Relaxed crystal structures

Hf4TiN5 (R-3m), relaxed in r2SCAN+rVV10:
{"group": "R-3m", "cell": {"a": 3.162, "c": 38.55}, "sites": [["Hf", "6c", 0, 0, 0.2005], ["Hf", "6c", 0, 0, 0.3973], ["Ti", "3a", 0, 0, 0], ["N", "3b", 0, 0, 0.5], ["N", "6c", 0, 0, 0.0983], ["N", "6c", 0, 0, 0.3021]]}

HfTiInC (P63mc), relaxed in r2SCAN+rVV10:
{"group": "P6_3mc", "cell": {"a": 3.22, "c": 14.416}, "sites": [["C", "2a", 0, 0, 0], ["Hf", "2b", "1/3", "2/3", 0.0873], ["Ti", "2b", "1/3", "2/3", 0.4258], ["In", "2b", "1/3", "2/3", 0.7613]]}

HfTiCCl2 (P3m1), relaxed in r2SCAN+rVV10:
{"group": "P3m1", "cell": {"a": 3.309, "c": 8.755}, "sites": [["C", "1a", 0, 0, 0], ["Hf", "1b", "1/3", "2/3", 0.1343], ["Ti", "1c", "2/3", "1/3", 0.8777], ["Cl", "1c", "2/3", "1/3", 0.3391], ["Cl", "1b", "1/3", "2/3", 0.6895]]}

HfTiNCl2 (P3m1), relaxed in r2SCAN+rVV10:
{"group": "P3m1", "cell": {"a": 3.304, "c": 8.598}, "sites": [["N", "1a", 0, 0, 0], ["Hf", "1b", "1/3", "2/3", 0.1286], ["Ti", "1c", "2/3", "1/3", 0.8828], ["Cl", "1c", "2/3", "1/3", 0.3358], ["Cl", "1b", "1/3", "2/3", 0.6915]]}

HfTiCCl2 (P-3m1), relaxed in r2SCAN+rVV10:
{"group": "P-3m1", "cell": {"a": 3.304, "c": 17.524}, "sites": [["C", "1a", 0, 0, 0], ["C", "1b", 0, 0, 0.5], ["Hf", "2d", "1/3", "2/3", 0.0679], ["Cl", "2d", "2/3", "1/3", 0.17], ["Cl", "2d", "1/3", "2/3", 0.3448], ["Ti", "2d", "2/3", "1/3", 0.4394]]}

Hf3TiN2Cl4 (P3m1), relaxed in r2SCAN+rVV10:
{"group": "P3m1", "cell": {"a": 3.34, "c": 17.361}, "sites": [["N", "1a", 0, 0, 0], ["Hf", "1b", "1/3", "2/3", 0.0623], ["Cl", "1c", "2/3", "1/3", 0.165], ["Cl", "1b", "1/3", "2/3", 0.3411], ["Hf", "1c", "2/3", "1/3", 0.4429], ["N", "1a", 0, 0, 0.507], ["Hf", "1b", "1/3", "2/3", 0.5713], ["Cl", "1c", "2/3", "1/3", 0.6725], ["Cl", "1b", "1/3", "2/3", 0.8479], ["Ti", "1c", "2/3", "1/3", 0.9421]]}

Hf2TiN2Cl2 (R3m), relaxed in r2SCAN+rVV10:
{"group": "R3m", "cell": {"a": 3.243, "c": 33.974}, "sites": [["Hf", "3a", 0, 0, 0], ["Hf", "3a", 0, 0, 0.7398], ["Ti", "3a", 0, 0, 0.2657], ["N", "3a", 0, 0, 0.372], ["N", "3a", 0, 0, 0.6288], ["Cl", "3a", 0, 0, 0.1262], ["Cl", "3a", 0, 0, 0.8833]]}

Hf2TiN2Cl2 (R3m), relaxed in r2SCAN+rVV10:
{"group": "R3m", "cell": {"a": 3.186, "c": 34.921}, "sites": [["Hf", "3a", 0, 0, 0], ["Hf", "3a", 0, 0, 0.7419], ["Ti", "3a", 0, 0, 0.598], ["N", "3a", 0, 0, 0.372], ["N", "3a", 0, 0, 0.2934], ["Cl", "3a", 0, 0, 0.1274], ["Cl", "3a", 0, 0, 0.8831]]}

HfTiCH2 (P3m1), relaxed in r2SCAN:
{"group": "P3m1", "cell": {"a": 3.206, "c": 5.211}, "sites": [["C", "1a", 0, 0, 0], ["Hf", "1b", "1/3", "2/3", 0.2468], ["Ti", "1c", "2/3", "1/3", 0.7809], ["H", "1c", "2/3", "1/3", 0.4108], ["H", "1b", "1/3", "2/3", 0.6361]]}

HfTiCCl2 (P21/m), relaxed in PBEsol:
{"group": "P2_1/m", "cell": {"a": 5.68, "b": 3.286, "c": 9.236, "beta": 89.98}, "sites": [["C", "2e", 0.7432, 0.25, 0.0012], ["Hf", "2e", 0.0855, 0.25, 0.1275], ["Ti", "2e", 0.5816, 0.75, 0.116], ["Cl", "2e", 0.4275, 0.25, 0.3041], ["Cl", "2e", 0.9081, 0.75, 0.3117]]}

HfTiCl2 (R3m), relaxed in r2SCAN:
{"group": "R3m", "cell": {"a": 3.307, "c": 26.787}, "sites": [["Hf", "3a", 0, 0, 0.7088], ["Ti", "3a", 0, 0, 0.2936], ["Cl", "3a", 0, 0, 0.1082], ["Cl", "3a", 0, 0, 0.9011]]}

Hf3TiN2Cl4 (Pm), relaxed in r2SCAN+rVV10:
{"group": "Pm", "cell": {"a": 5.792, "b": 3.337, "c": 8.703, "beta": 90.05}, "sites": [["N", "1a", 0, 0, 0], ["N", "1b", 0.5036, 0.5, 0.0012], ["Hf", "1a", 0.338, 0, 0.1296], ["Hf", "1b", 0.8327, 0.5, 0.1266], ["Ti", "1a", 0.6661, 0, 0.8872], ["Hf", "1b", 0.1706, 0.5, 0.8732], ["Cl", "1a", 0.6697, 0, 0.3317], ["Cl", "1b", 0.1682, 0.5, 0.3313], ["Cl", "1a", 0.342, 0, 0.6788], ["Cl", "1b", 0.8271, 0.5, 0.6874]]}

HfTiNBr2 (P3m1), relaxed in r2SCAN:
{"group": "P3m1", "cell": {"a": 3.404, "c": 9.326}, "sites": [["N", "1a", 0, 0, 0], ["Hf", "1b", "1/3", "2/3", 0.1131], ["Ti", "1c", "2/3", "1/3", 0.8919], ["Br", "1c", "2/3", "1/3", 0.3214], ["Br", "1b", "1/3", "2/3", 0.6992]]}

Hf2TiC2Cl2 (R-3m), relaxed in r2SCAN+rVV10:
{"group": "R-3m", "cell": {"a": 3.31, "c": 34.147}, "sites": [["Ti", "3a", 0, 0, 0], ["C", "6c", 0, 0, 0.3701], ["Hf", "6c", 0, 0, 0.7353], ["Cl", "6c", 0, 0, 0.1218]]}

Hf2TiC2F2 (R-3m), relaxed in r2SCAN+rVV10:
{"group": "R-3m", "cell": {"a": 3.232, "c": 28.114}, "sites": [["Ti", "3a", 0, 0, 0], ["C", "6c", 0, 0, 0.3785], ["Hf", "6c", 0, 0, 0.7513], ["F", "6c", 0, 0, 0.1317]]}

CaHf2TiN4 (R-3m), relaxed in r2SCAN:
{"group": "R-3m", "cell": {"a": 3.197, "c": 31.789}, "sites": [["Ti", "3a", 0, 0, 0], ["Ca", "3b", 0, 0, 0.5], ["Hf", "6c", 0, 0, 0.7453], ["N", "6c", 0, 0, 0.3715], ["N", "6c", 0, 0, 0.1161]]}

Hf3TiC2Cl4 (P3m1), relaxed in r2SCAN+rVV10:
{"group": "P3m1", "cell": {"a": 3.347, "c": 17.691}, "sites": [["C", "1a", 0, 0, 0], ["Hf", "1b", "1/3", "2/3", 0.0653], ["Cl", "1c", "2/3", "1/3", 0.1666], ["Cl", "1b", "1/3", "2/3", 0.3399], ["Hf", "1c", "2/3", "1/3", 0.4408], ["C", "1a", 0, 0, 0.5072], ["Hf", "1b", "1/3", "2/3", 0.5737], ["Cl", "1c", "2/3", "1/3", 0.6741], ["Cl", "1b", "1/3", "2/3", 0.8469], ["Ti", "1c", "2/3", "1/3", 0.9396]]}
